Relaxed point defects in Zn2HfO4 (P4122)

Each is one defect in a periodic cell, named by the atoms that it adds and removes. Nearby atoms may have rearranged, and its site needn't be the most stable one. Unless it was free, the lattice is the bulk crystal's, which may come from another functional.

One interstitial Zn atom (Hf16O64Zn33, charge +1, atomic moments summing to 0.6 μB), loosely relaxed in r2SCAN:
113
Lattice="6.1715 6.1715 -8.6108 6.1715 -6.1715 -8.6108 -6.1715 6.1715 -8.6108" pbc="T T T"
Zn 4.821 6.152 -23.69
O 6.154 4.58 -23.608
O 4.576 3.227 -21.617
O 4.612 6.134 -21.57
O 7.823 3.202 -21.456
Hf 3.107 4.78 -21.517
Zn 6.173 4.813 -21.527
O 2.937 4.601 -19.472
O 6.211 1.594 -19.421
Hf 7.628 3.071 -19.43
O 6.236 4.568 -19.43
O 2.943 1.647 -19.291
O 9.108 1.579 -19.272
O 2.945 7.822 -19.287
Zn 4.571 4.714 -18.354
Zn 5.939 1.917 -17.501
O 1.561 0.077 -17.268
Hf 2.987 1.48 -17.256
O 7.703 2.919 -17.327
O 1.556 2.991 -17.34
O 1.593 6.252 -17.274
O 1.597 9.157 -17.306
O 10.757 0.059 -17.166
O 4.602 0.165 -17.216
Hf 9.241 1.395 -17.204
O 4.594 6.277 -17.17
Zn 0.01 7.546 -17.223
Hf 3.083 7.633 -17.23
O 4.445 3.095 -17.121
Zn 6.267 -0.096 -16.127
Zn 1.558 4.621 -16.149
Zn 7.735 4.586 -16.147
O 9.325 1.629 -15.162
O 3.076 1.736 -15.172
O 3.229 7.824 -15.158
O -0.103 1.575 -15.133
O 6.011 1.576 -15.068
Hf -1.455 3.089 -15.067
Zn -1.37 6.154 -15.07
Zn 4.763 6.212 -15.061
O -0.028 7.718 -15.13
Hf -1.359 9.227 -15.054
O 9.502 -1.581 -14.957
O 3.248 -1.54 -14.963
Hf 4.7 3.185 -15.039
O -0.07 4.576 -15.02
O 3.187 4.619 -14.954
O 6.097 4.616 -15.021
Zn 4.228 0.229 -14.791
Zn 1.596 7.724 -14.003
Zn 1.456 1.597 -13.942
Zn 7.728 1.628 -13.946
O 4.594 -2.937 -13.02
O -1.643 3.233 -13.011
O 4.525 3.232 -13.004
O -1.591 6.117 -12.99
O 4.574 6.131 -12.968
Hf 3.102 -1.461 -12.858
Zn 6.187 -1.327 -12.949
O 1.603 -0.068 -12.864
O 4.578 -0.044 -12.877
O 7.757 -0.036 -12.878
Zn -0.017 4.791 -12.916
Hf 3.055 4.786 -12.876
Zn 6.158 4.831 -12.908
O 7.805 -2.937 -12.844
O 1.573 3.232 -12.823
O 7.737 3.257 -12.817
O 1.548 6.128 -12.842
Zn -1.627 7.753 -11.895
Zn -1.6 1.601 -11.849
Zn 4.589 1.626 -11.796
O -3.258 4.609 -10.862
Hf 7.557 -3.053 -10.806
O 2.97 -1.65 -10.83
O 6.219 -1.542 -10.841
Zn 1.353 0 -10.768
Zn 7.557 0.029 -10.767
Hf 1.387 3.065 -10.778
Hf 7.561 3.119 -10.751
O 2.93 4.543 -10.837
O 0.032 4.589 -10.802
O 6.194 4.618 -10.814
O 6.211 -4.571 -10.717
O 0.032 1.561 -10.723
O 2.943 1.594 -10.679
O 6.222 1.596 -10.694
Zn 1.327 6.16 -10.731
Zn 4.626 -1.596 -9.675
Zn -1.631 4.617 -9.728
Zn 4.574 4.595 -9.679
O 1.589 0.017 -8.683
O 1.579 2.842 -8.726
Zn 6.129 -4.77 -8.629
O 4.623 0.03 -8.553
Zn 0.019 1.348 -8.601
Hf 3.113 1.359 -8.631
O 1.662 6.066 -8.633
O 4.515 -3.229 -8.524
O -1.63 3.019 -8.515
O 4.539 2.956 -8.508
Zn 1.892 4.293 -7.544
Zn -4.591 4.61 -7.533
O 3.217 1.626 -6.563
O -0.059 1.581 -6.517
Hf -1.391 3.101 -6.476
O 3.187 -1.602 -6.376
O 0.115 4.496 -6.43
Zn 1.577 1.592 -5.393
Hf 3.055 -1.391 -4.317
O 1.558 -0.024 -4.254
Zn -1.585 1.584 -3.23
Zn 1.343 0.02 -2.16
